Relaxed structures: Au3Ag on amorphous HfO2

The learned potential PET-MAD made the oxide and the electrode by melting and quenching. DFT then relaxed the atoms toward forces of 0.1 eV/Å.

A periodic stack of oxide and electrode (Ag18Au53Hf42O84), relaxed in r2SCAN:
197
Lattice="10.5 0 0 0 10.5 0 0 0 27.5166" pbc="T T T"
Hf 5.348 3.28 0.006
Hf 0.503 0.643 0.187
O 7.198 4.503 0.634
Hf 9.768 7.817 0.561
Hf 7.145 0.466 0.681
O 9.053 1.349 0.69
O 5.149 1.349 0.91
O 0.643 9.29 1.101
O 8.402 9.198 1.262
O 9.74 3.896 1.36
O 0.802 6.84 1.548
O 6.199 6.608 1.746
O 5.991 9.485 1.749
O 1.719 4.526 1.801
O 3.35 8.649 1.757
O 5.034 3.903 1.956
O 0.638 1.49 2.09
O 8.886 6.641 2.05
O 7.185 2.106 2.244
Hf 9.201 2.347 2.624
Hf 7.415 8.019 2.637
Hf 6.749 4.797 2.676
Hf 0.09 5.226 2.694
Hf 1.607 8.296 2.718
O 3.401 0.597 2.866
Hf 5.008 2.067 2.869
Hf 4.613 9.494 3.224
O 8.581 4.203 3.557
Hf 1.744 1.483 3.699
O 0.862 9.885 3.732
O 0.478 3.25 3.96
O 5.72 0.603 4.114
O 3.423 2.709 4.103
O 0.704 6.854 4.106
O 8.742 1.14 4.199
O 7.095 6.136 4.245
O 5.988 8.379 4.179
O 8.6 8.675 4.223
O 3.193 8.377 4.285
O 6.078 3.384 4.379
Hf 9.841 10.14 5.002
O 4.154 5.491 5.063
O 0.737 1.196 5.498
Hf 6.979 1.557 5.453
Hf 8.023 4.916 5.56
Hf 4.232 3.61 5.686
O 10.091 4.992 5.769
Hf 3.825 7.224 5.769
Hf 7.219 8.277 5.795
Hf 0.22 6.938 6.037
O 8.366 2.951 6.139
Hf 0.408 3.136 6.072
O 7.678 10.232 6.244
O 2.317 3.502 6.434
O 8.493 6.81 6.423
O 10.361 8.856 6.426
O 5.356 2.071 6.542
O 2.101 6.977 6.707
O 5.421 8.008 6.705
Au 5.962 4.966 7.7
Ag 0.372 9.771 8.439
Ag 7.953 0.333 8.64
Ag 7.947 3.261 8.6
Au 5.326 1.448 8.728
Au 10.478 2.003 8.651
Ag 2.733 2.974 8.736
Au 0.079 4.738 8.732
Ag 5.447 9.001 8.71
Ag 8.178 6.164 9.02
Ag 1.858 6.907 9.04
Au 2.979 0.033 9.368
Au 4.195 5.463 9.844
Au 8.748 8.625 10.083
Au 3.675 8.105 10.756
Au 9.586 0.634 10.93
Au 6.664 4.72 10.891
Au 6.389 7.517 10.923
Au 7.161 2.006 10.988
Au 1.807 4.547 10.959
Au 10.368 6.557 10.98
Au 1.113 9.079 10.95
Au 1.604 1.782 11.122
Ag 4.34 2.786 11.054
Ag 9.422 3.804 11.134
Au 5.367 10.405 11.058
Ag 9.268 8.421 13.025
Au 4.356 7.018 13.32
Au 1.563 7.608 13.29
Au 6.537 9.181 13.33
Au 3.696 9.799 13.337
Au 5.089 4.282 13.425
Au 7.169 6.397 13.428
Au 0.919 10.484 13.371
Au 8.59 0.765 13.494
Au 5.782 1.443 13.509
Au 0.227 2.781 13.499
Au 7.829 3.564 13.517
Ag 9.963 5.564 13.507
Au 3.058 2.113 13.562
Au 2.341 4.858 13.617
Au 8.813 6.816 15.823
Au 5.957 7.513 15.841
Au 3.208 8.203 15.806
Au 0.437 8.932 15.764
Au 8.165 9.559 15.761
Ag 2.544 0.475 15.868
Au 10.241 1.178 15.908
Au 9.472 3.992 15.927
Au 1.101 6.168 15.885
Au 5.371 10.274 15.894
Ag 7.421 1.879 15.987
Ag 4.626 2.596 16.029
Ag 1.768 3.311 16.01
Au 6.681 4.711 15.986
Au 3.921 5.415 16.013
Au 9.933 5.708 18.33
Au 7.15 6.522 18.314
Au 9.236 8.501 18.335
Au 3.613 9.903 18.344
Au 0.809 0.029 18.444
Au 8.56 0.773 18.432
Au 2.976 2.185 18.403
Au 0.185 2.831 18.446
Ag 7.924 3.579 18.445
Au 2.193 4.98 18.397
Ag 4.281 7.13 18.421
Au 1.498 7.805 18.413
Au 6.411 9.2 18.431
Au 5.797 1.475 18.452
Ag 5.013 4.274 18.463
O 6.323 4.503 20.389
O 1.942 1.333 20.952
O 10.123 5.601 20.987
Hf 6.36 6.406 21.161
O 4.378 6.532 21.163
O 8.662 3.083 21.32
O 6.761 0.757 21.365
O 8.042 7.587 21.359
Hf 1.211 10.038 21.387
Hf 6.727 2.82 21.474
O 1.49 7.963 21.475
O 9.723 9.489 21.481
O 3.286 9.66 21.562
O 4.597 2.253 21.665
Hf 10.029 7.397 21.726
O 5.748 8.795 21.767
Hf 10.267 3.929 22.017
O 1.917 4.273 22.14
Hf 4.908 0.223 22.191
Hf 3.492 7.81 22.298
Hf 7.692 9.499 22.269
Hf 2.682 2.399 22.396
O 0.474 2.159 22.849
O 6.774 5.495 22.822
O 1.027 10.033 23.442
O 6.77 2.93 23.475
O 8.536 0.499 23.564
O 3.503 0.94 23.623
O 10.117 7.45 23.729
O 6.096 0.017 23.803
O 10.349 4.857 23.824
O 2.252 7.048 23.914
O 4.067 5.236 24.018
O 7.68 8.457 23.961
Hf 1.968 4.933 24.083
O 4.414 8.282 24.078
Hf 10.219 1.041 24.276
Hf 5.997 4.675 24.422
O 2.346 3.01 24.525
Hf 7.098 1.477 24.943
Hf 1.022 8.543 24.871
O 6.052 6.692 25.149
Hf 6.158 8.863 25.11
Hf 9.28 6.176 25.224
O 8.977 2.279 25.294
O 5.231 2.666 25.393
Hf 3.896 6.78 25.491
Hf 3.503 1.613 25.576
O 7.731 4.784 25.636
O 0.116 10.236 25.865
O 4.684 10.452 25.976
O 2.31 5.494 26.066
O 0.055 7.472 26.221
O 2.614 8.366 26.189
O 7.238 10.274 26.284
O 10.177 4.955 26.542
O 4.996 5.093 26.603
O 8.196 7.213 26.756
O 7.071 2.258 26.93
O 0.517 2.525 26.89
O 5.098 7.947 26.924
Hf 8.898 3.405 27.023
O 2.449 0.53 27.095
O 3.305 3.048 27.177
Hf 6.518 6.281 27.242
Hf 1.611 4.143 27.413
Hf 3.72 9.462 27.408

A periodic stack of oxide and electrode (Ag18Au53Hf42O84), relaxed in r2SCAN:
197
Lattice="10.5 0 0 0 10.5 0 0 0 27.395" pbc="T T T"
O 10.059 0.194 0.149
O 7.3 0.933 0.162
O 6.568 4.926 0.191
O 4.43 3.555 0.31
Hf 3.344 1.796 0.353
O 1.949 5.89 0.377
Hf 6.687 2.84 0.819
O 8.663 3.477 0.815
Hf 6.139 6.914 0.905
Hf 5.861 10.259 0.878
O 1.836 8.424 1.014
O 4.628 8.588 1.008
O 10.148 5.475 1.229
O 4.286 6.151 1.241
O 7.307 8.766 1.177
O 9.906 8.216 1.422
O 2.552 0.418 1.637
O 5.112 1.58 1.693
Hf 0.258 3.577 1.664
Hf 0.547 9.977 1.736
O 2.38 2.996 1.879
O 7.771 6.194 1.976
Hf 0.902 6.843 2.075
Hf 3.904 4.445 2.242
O 0.248 1.602 2.392
O 5.906 4.073 2.413
O 7.45 2.157 2.792
O 9.15 10.1 2.842
Hf 8.337 8.128 2.874
O 5.899 10.128 2.947
O 1.317 4.944 3.099
Hf 4.266 8.76 3.157
O 2.656 7.397 3.297
O 5.855 7.553 3.29
Hf 2.344 1.433 3.448
Hf 7.568 4.497 3.472
O 9.473 3.607 3.604
Hf 9.12 1.36 3.745
O 9.987 7.179 3.74
O 1.302 10.023 3.724
Hf 5.734 1.525 3.84
O 3.951 2.759 3.881
O 4.107 5.264 4.016
O 3.886 0.164 4.196
O 7.645 6.064 4.659
O 1.15 2.296 4.818
O 7.92 8.596 4.795
O 6.398 3.601 4.928
Hf 0.732 4.212 4.907
O 7.403 0.973 5.026
Hf 3.031 6.603 5.178
O 4.182 8.326 5.235
O 9.799 0.429 5.461
Hf 6.19 7.38 5.542
Hf 4.492 3.908 5.647
Hf 0.853 9.429 5.597
O 1.265 7.434 5.709
O 2.462 4.674 5.814
Hf 9.307 6.903 5.762
O 4.813 1.741 6.04
O 9.929 5.064 6.072
O 4.897 5.936 6.187
Hf 8.063 9.982 6.275
Hf 4.244 10.366 6.253
O 6.069 9.421 6.426
O 2.291 10.317 6.524
O 9.725 8.741 6.616
Ag 7.613 3.136 6.904
O 7.618 7.166 6.924
Ag 0.111 1.917 7.042
Au 4.166 3.939 8.786
Au 1.444 3.222 9.033
Au 2.036 5.997 9.022
Au 2.829 8.805 9.037
Ag 6.16 1.904 9.094
Au 6.885 4.696 9.106
Au 9.775 5.384 9.085
Au 4.774 6.761 9.118
Ag 5.5 9.568 9.139
Au 8.278 10.398 9.073
Au 0.745 0.344 9.235
Au 9.074 2.659 9.165
Ag 7.655 7.488 9.162
Au 0.053 8.11 9.2
Ag 5.014 0.648 11.539
Ag 2.92 2.678 11.459
Au 7.79 1.385 11.563
Au 0.113 2.02 11.568
Au 5.641 3.464 11.583
Au 8.461 4.186 11.598
Au 0.813 4.794 11.617
Au 3.603 5.483 11.558
Au 6.38 6.221 11.629
Au 9.135 6.967 11.639
Au 1.51 7.575 11.598
Au 4.322 8.338 11.575
Ag 7.088 9.045 11.646
Au 9.863 9.715 11.597
Ag 2.234 10.349 11.564
Au 1.636 1.48 13.892
Au 9.217 0.831 14.009
Au 4.423 2.266 13.964
Ag 7.238 2.979 13.974
Au 10.055 3.68 13.977
Ag 2.431 4.412 13.975
Au 0.377 6.492 14.023
Au 3.203 7.174 14.036
Au 6.496 0.128 14.062
Au 0.941 9.251 14.104
Au 3.761 9.918 14.055
Ag 5.226 5.077 14.221
Ag 8.02 5.838 14.19
Au 8.621 8.585 14.153
Au 5.895 7.844 14.269
Au 10.426 1.929 16.22
Au 2.196 0.097 16.302
Ag 2.877 2.893 16.279
Au 8.407 3.971 16.321
Au 0.677 4.847 16.291
Au 10.204 7.925 16.284
Au 5.716 3.062 16.371
Au 7.742 0.656 16.503
Ag 3.253 5.955 16.484
Au 4.967 0.298 16.677
Au 6.215 5.765 16.825
Au 6.078 8.392 17.605
Au 3.381 8.55 17.81
Au 8.663 6.29 18.066
Au 8.639 9.059 18.305
Au 1.065 6.691 18.423
Au 0.853 9.471 18.419
Au 1.454 1.711 18.563
Au 4.351 2.334 18.692
Au 2.391 4.318 18.711
Au 9.166 1.259 18.788
Ag 7.096 3.358 18.807
Au 9.995 3.885 18.753
Ag 4.473 6.239 18.928
Ag 6.466 0.386 19.093
O 7.088 4.819 20.639
O 0.051 6.752 20.698
O 2.965 0.928 20.828
Hf 8.579 6.182 21.027
O 7.721 7.896 21.111
O 5.793 10.198 21.285
Hf 1.529 2.186 21.4
O 2.017 4.104 21.543
O 10.195 1.842 21.87
Hf 4.407 0.832 22.131
O 4.786 2.935 22.112
Hf 1.171 5.954 22.127
Hf 6.378 4.183 22.355
O 9.791 5.212 22.442
Hf 7.109 9.169 22.463
O 3.234 6.119 22.623
O 9.116 9.909 22.552
O 7.475 5.834 23.031
O 3.271 9.67 23.033
O 7.83 3.092 23.083
O 2.499 2.023 23.215
Hf 8.942 1.309 23.302
O 1.193 7.707 23.296
Hf 3.257 4.007 23.354
O 7.003 0.564 23.455
O 5.532 8.007 23.551
Hf 3.411 7.773 23.801
O 1.341 4.739 23.943
O 5.153 4.785 23.954
Hf 10.229 8.898 23.996
Hf 9.048 4.51 24.133
O 8.227 8.177 24.093
O 4.669 1.025 24.25
O 0.702 0.178 24.422
O 9.813 2.705 24.655
Hf 2.902 0.245 24.765
Hf 6.829 6.98 24.797
O 8.741 0.435 25.333
Hf 6.385 0.807 25.403
O 3.27 3.814 25.447
O 7.498 5.049 25.36
O 2.71 6.527 25.414
O 3.18 8.935 25.592
O 10.007 5.331 25.782
Hf 1.536 4.918 25.948
O 10.119 8.481 25.886
Hf 0.05 1.422 26.035
Hf 5.246 4.472 25.988
O 6.338 2.759 26.054
O 6.609 9.427 26.128
O 5.243 6.67 26.249
O 2.048 1.198 26.333
O 7.816 7.196 26.743
O 4.625 0.594 26.756
Hf 8.591 9.262 26.842
O 0.711 3.215 27.096
Hf 3.188 7.469 27.191
Hf 8.607 5.387 27.309

A periodic stack of oxide and electrode (Ag18Au53Hf42O84), relaxed in r2SCAN:
197
Lattice="10.5 0 0 0 10.5 0 0 0 27.3917" pbc="T T T"
O 5.438 3.44 0.013
Hf 1.212 0.154 0.249
Hf 4.698 5.341 0.617
Hf 7.727 3.352 0.709
O 2.861 7.232 0.722
O 9.072 6.932 0.756
O 7.086 8.564 0.76
O 8.418 0.201 0.939
O 6.932 5.167 0.906
O 0.272 8.838 1.018
O 5.391 1.169 1.228
Hf 3.729 2.574 1.152
Hf 0.656 6.903 1.428
O 9.63 3.073 1.722
O 2.63 9.907 1.684
O 1.712 3.265 1.806
O 5.265 6.896 1.886
Hf 7.325 6.901 1.904
Hf 4.193 8.631 1.939
O 0.605 0.766 2.056
O 4.234 4.288 2.253
Hf 9.17 1.105 2.557
O 7.335 2.555 2.591
O 10.119 5.661 2.743
O 5.609 9.584 2.995
O 3.821 1.913 3.098
Hf 5.793 1.183 3.226
Hf 0.382 3.799 3.34
Hf 1.384 9.785 3.349
O 8.285 7.981 3.351
O 0.868 7.769 3.454
O 7.056 5.514 3.726
O 7.712 0.407 3.846
O 1.976 5.15 3.799
O 3.233 8.467 3.867
O 10.117 10.342 4.127
O 9.487 2.415 4.209
Hf 3.553 3.781 4.17
O 5.684 2.897 4.506
Hf 9.577 6.681 4.548
Hf 7.718 3.604 4.6
O 1.699 2.832 4.678
Hf 7.192 9.1 4.718
Hf 2.365 6.85 4.876
O 2.314 0.097 4.975
O 9.456 4.726 5.011
O 4.16 5.662 4.991
O 5.581 0.33 5.242
Hf 6.125 6.139 5.377
O 5.553 8.166 5.447
Hf 9.182 0.864 5.676
O 7.94 7.189 5.708
Hf 3.96 9.479 5.676
O 0.589 6.817 5.84
O 7.625 2.123 6.057
O 3.77 3.017 6.132
O 6.73 4.511 6.224
Hf 2.161 1.684 6.277
O 8.22 9.768 6.264
Hf 5.509 2.009 6.413
O 3.031 7.956 6.49
O 0.276 1.262 6.77
O 3.82 0.603 6.991
Ag 10.148 4.641 7.324
Ag 8.199 7.936 8.017
Ag 0.715 7.4 8.162
Au 7.572 4.645 8.629
Ag 3.54 7.12 8.647
Ag 0.149 10.457 8.736
Au 4.821 4.567 8.842
Au 2.049 4.718 8.861
Au 6.323 2.166 9.088
Ag 4.069 0.42 9.31
Ag 9.403 2.559 9.42
Au 5.751 8.681 9.387
Au 7.877 10.475 9.427
Au 1.81 2.117 9.547
Au 10.039 5.317 9.956
Au 2.071 9.049 10.129
Au 9.804 8.364 10.29
Au 7.591 6.604 10.487
Au 4.286 2.802 10.951
Au 4.863 6.372 10.974
Au 2.059 6.326 11.235
Au 9.568 0.687 11.529
Ag 6.998 3.958 11.527
Au 4.383 9.832 11.79
Au 6.731 1.194 11.928
Au 7.127 8.874 11.922
Au 1.86 0.792 12.051
Au 9.72 3.368 12.236
Ag 1.964 3.685 12.269
Au 10.066 6.061 12.612
Au 2.012 8.659 12.98
Au 9.689 8.766 13.013
Ag 4.726 4.642 13.181
Ag 7.257 6.343 13.27
Au 4.642 7.592 13.432
Au 4.224 1.702 13.46
Au 10.416 1.259 14.045
Au 6.028 10.015 14.095
Au 2.246 6.09 14.157
Au 7.83 3.695 14.267
Au 2.795 3.513 15.113
Au 0.023 3.865 15.098
Au 7.916 1.061 15.355
Au 10.21 6.617 15.377
Au 0.324 9.307 15.444
Au 2.372 0.803 15.459
Au 8.121 8.703 15.481
Au 5.54 3.83 15.736
Au 2.933 8.555 15.673
Ag 4.672 6.373 15.911
Au 7.554 5.992 16.01
Au 5.071 1.196 16.083
Au 5.549 8.923 16.548
Ag 10.375 1.286 16.805
Au 1.78 5.32 16.973
Au 8.267 3.358 17.065
Ag 2.916 2.606 18
Au 7.924 0.316 18.226
Au 2.381 10.329 18.219
Ag 9.781 6.136 18.262
Au 10.347 8.917 18.268
Au 4.169 5.279 18.393
Au 7.694 8.075 18.361
Au 5.696 2.889 18.463
Au 0.282 3.554 18.526
Au 2.273 7.583 18.487
Au 5.165 0.188 18.701
Au 6.937 5.395 18.763
Ag 5 7.86 19.035
Ag 0.018 0.972 19.442
Ag 8.264 2.67 19.713
O 3.379 4.85 20.839
O 3.997 1.301 21.013
Hf 1.481 4.582 21.047
O 0.383 6.283 21.012
Hf 0.82 8.421 21.083
O 9.208 8.38 21.205
O 0.589 10.392 21.334
Hf 5.163 5.2 21.587
O 5.124 7.216 21.562
O 7.855 1.191 21.702
O 1.375 2.622 21.655
O 6.113 3.341 21.726
O 2.655 9.044 21.928
Hf 2.332 0.781 21.96
Hf 5.763 1.301 22.014
O 9.629 4.12 22.119
O 6.208 9.783 22.139
Hf 9.238 6.422 22.425
Hf 8.298 9.662 22.403
O 7.283 5.509 22.452
Hf 4.555 8.766 22.609
Hf 7.806 3.485 22.964
O 0.345 7.814 23.013
O 1.815 4.755 23.091
O 4.021 0.324 23.342
O 7.798 7.807 23.337
Hf 0.538 3.162 23.533
O 4.602 5.363 23.502
O 6.556 1.876 23.811
O 1.617 1.357 23.871
O 9.548 10.142 23.903
O 9.235 2.476 24.186
O 9.525 5.564 24.199
Hf 6.428 6.479 24.276
O 4.929 8.072 24.434
O 6.91 4.335 24.685
Hf 0.651 8.711 24.729
O 3.91 3.001 24.844
Hf 2.951 4.969 24.882
Hf 3.266 1.046 25.121
O 2.173 6.986 25.076
O 1.27 3.785 25.332
Hf 9.085 0.981 25.548
Hf 5.845 2.784 25.452
O 2.383 9.623 25.699
O 5.12 0.826 25.875
O 7.423 6.719 25.926
O 10.01 7.678 25.864
O 7.762 9.912 25.923
Hf 9.187 5.83 26.115
O 4.574 6.068 26.053
Hf 3.619 7.891 26.15
O 10.379 10.012 26.225
O 7.437 1.933 26.594
O 0.042 1.755 26.838
O 9.147 3.982 26.831
O 2.653 1.518 27.108
O 3.011 4.285 27.198
O 0.561 5.593 27.336
Hf 8.933 8.821 27.302
Hf 6.333 10.41 27.292
Hf 0.816 3.587 27.362
O 4.706 9.123 27.386

A periodic stack of oxide and electrode (Ag18Au53Hf42O84), relaxed in r2SCAN:
197
Lattice="10.5 0 0 0 10.5 0 0 0 27.1673" pbc="T T T"
Hf 5.159 1.417 0.005
Hf 7.832 9.202 0.082
Hf 7.795 4.295 0.2
Hf 5.124 6.471 0.39
O 9.294 7.813 0.499
O 1.52 0.07 0.563
O 4.021 10.357 0.774
O 6.299 8.223 0.946
O 6.694 0.382 1.008
O 1.241 5.238 1.064
O 1.281 7.812 1.189
O 6.666 5.547 1.386
O 9.276 4.888 1.533
O 3.792 7.821 1.49
O 10.075 2.087 1.648
O 2.147 2.869 1.58
O 3.816 5.241 1.56
O 9.107 10.061 1.636
O 4.564 2.205 1.774
O 7.447 3.047 1.836
Hf 2.435 0.78 2.27
Hf 5.4 9.505 2.313
Hf 8.178 1.265 2.392
Hf 0.275 3.849 2.431
Hf 2.435 6.571 2.45
Hf 10.089 8.373 2.484
Hf 3.993 3.679 2.943
O 1.066 9.87 2.965
Hf 7.625 5.209 3.184
O 8.495 7.076 3.231
O 3.76 10.203 3.348
O 6.779 0.137 3.428
O 0.584 6.667 3.409
O 2.071 4.556 3.513
O 5.517 4.798 3.684
O 1.615 1.718 3.922
O 9.123 3.884 3.904
O 5.501 8.321 3.857
O 8.999 1.169 4.345
O 2.961 7.166 4.293
O 9.658 9.058 4.408
O 4.084 2.67 4.688
Hf 0.581 0.002 4.828
Hf 4.035 8.931 5.119
O 7.266 5.895 5.157
Hf 1.356 5.994 5.247
Hf 8.607 7.462 5.303
Hf 7.22 0.082 5.353
Hf 2.159 2.935 5.574
O 0.471 4.17 5.617
Hf 5.167 5.622 5.578
O 2.138 9.649 5.644
Hf 9.276 2.821 5.682
O 5.262 0.121 5.801
O 3.075 4.904 5.832
O 7.255 2.002 6.019
O 0.358 1.671 6.089
O 10.294 6.878 6.09
O 4.743 7.442 6.297
O 7.707 8.914 6.255
Hf 5.117 2.193 6.488
O 5.534 4.113 6.702
O 3.172 2.072 7.011
Ag 2.503 0.053 8.015
Au 2.396 5.489 8.11
Ag 3.883 7.876 8.301
Au 8.445 3.333 8.476
Au 10.308 0.175 8.605
Au 0.654 3.029 8.623
Ag 1.064 8.109 8.55
Au 10.236 5.689 8.674
Ag 7.68 0.672 8.903
Au 7.592 5.907 8.936
Ag 8.658 8.45 8.975
Au 5.097 10.434 8.978
Au 5.65 2.587 9.351
Ag 5.011 5.337 9.531
Ag 5.983 7.974 10.032
Au 2.963 3.518 10.12
Au 3.05 9.307 10.459
Au 1.536 1.188 10.572
Ag 2.622 6.491 10.591
Ag 0.15 9.117 11.048
Au 10.428 3.622 11.195
Au 9.147 1.076 11.268
Au 10.405 6.383 11.335
Au 7.658 3.584 11.441
Au 6.366 1.006 11.734
Au 7.628 6.323 11.742
Au 7.859 9.085 11.771
Au 4.943 3.515 12.092
Au 4.875 6.266 12.331
Au 3.606 1.026 12.412
Ag 5.057 9.029 12.508
Ag 2.211 3.581 12.866
Au 2.228 9.081 13.025
Au 0.727 1.075 13.222
Au 2.14 6.328 13.232
Au 9.863 9.011 13.729
Au 9.825 3.523 13.845
Au 8.359 0.999 13.939
Au 9.819 6.268 13.963
Au 7.077 3.56 14.287
Au 7.043 6.294 14.456
Au 5.574 1.047 14.55
Au 7.006 9.028 14.577
Au 4.368 3.584 14.892
Au 4.317 6.317 15.102
Au 2.846 1.059 15.24
Au 4.258 9.062 15.213
Au 1.631 3.542 15.575
Au 1.483 9.031 15.641
Au 1.489 6.268 15.839
Au 0.046 1.103 15.938
Au 9.143 9.037 16.369
Au 9.339 3.571 16.546
Au 7.636 1.194 16.569
Au 9.045 6.304 16.595
Au 6.492 3.775 17.119
Au 6.211 6.474 17.287
Ag 4.956 1.312 17.421
Au 6.149 9.224 17.515
Au 3.811 3.961 17.759
Au 3.489 6.663 17.872
Au 3.405 9.422 17.964
Au 2.357 1.651 18.2
Ag 1.114 4.346 18.23
Au 0.7 9.877 18.178
Ag 0.738 7.087 18.307
Ag 10.061 2.075 18.829
Au 8.492 10.198 18.753
Ag 8.531 4.689 18.915
Ag 8.137 7.502 18.924
Ag 7.121 2.06 19.174
O 10.144 7.551 20.341
O 0.631 1.033 20.729
O 4.553 0.506 20.946
Hf 0.511 9.264 20.929
O 2.558 9.435 20.894
O 3.371 3.006 21.063
O 6.453 8.252 21.087
Hf 2.566 1.066 21.228
O 8.192 5.526 21.223
O 9.502 2.986 21.346
O 4.341 6.698 21.323
O 7.012 1.932 21.415
O 5.731 4.279 21.468
Hf 4.472 8.975 21.527
O 9.235 10.084 21.452
Hf 3.309 4.938 21.666
O 1.409 5.392 21.704
Hf 6.272 6.323 21.897
Hf 10.158 6.312 21.942
Hf 5.126 2.236 22.014
Hf 7.802 3.676 22.103
Hf 7.678 9.326 22.418
Hf 9.947 1.416 22.47
O 0.636 7.993 22.688
O 1.261 0.101 22.833
O 8.447 7.572 22.946
O 5.778 9.915 22.947
O 3.447 1.48 23.106
O 3.53 8.621 23.31
O 3.906 4.523 23.486
O 8.375 0.339 23.632
O 0.811 2.579 23.641
O 6.906 5.033 23.592
O 9.599 5.367 23.663
O 5.908 7.299 23.669
O 6.027 2.551 23.834
O 8.711 2.81 23.756
Hf 1.662 9.014 24.085
Hf 7.831 6.535 24.649
Hf 2.259 1.45 24.721
Hf 5.149 9.002 24.703
Hf 10.261 3.866 24.864
Hf 5.322 4.238 24.868
Hf 7.594 1.573 25.023
O 0.693 0.168 25.243
O 3.166 10.048 25.322
O 7.335 8.361 25.465
O 5.955 0.261 25.605
O 1.205 5.068 25.735
O 1.315 7.913 25.795
O 3.683 2.426 25.981
O 6.497 5.609 26.036
O 9.085 5.579 26.094
O 1.125 2.586 26.196
O 9.034 2.862 26.23
O 4.322 7.865 26.182
O 8.662 0.344 26.312
O 4.073 5.048 26.294
O 6.395 2.944 26.373
Hf 0.253 6.538 26.934
Hf 10.426 1.072 26.961
Hf 2.491 4.007 26.997
Hf 2.746 8.91 27.143
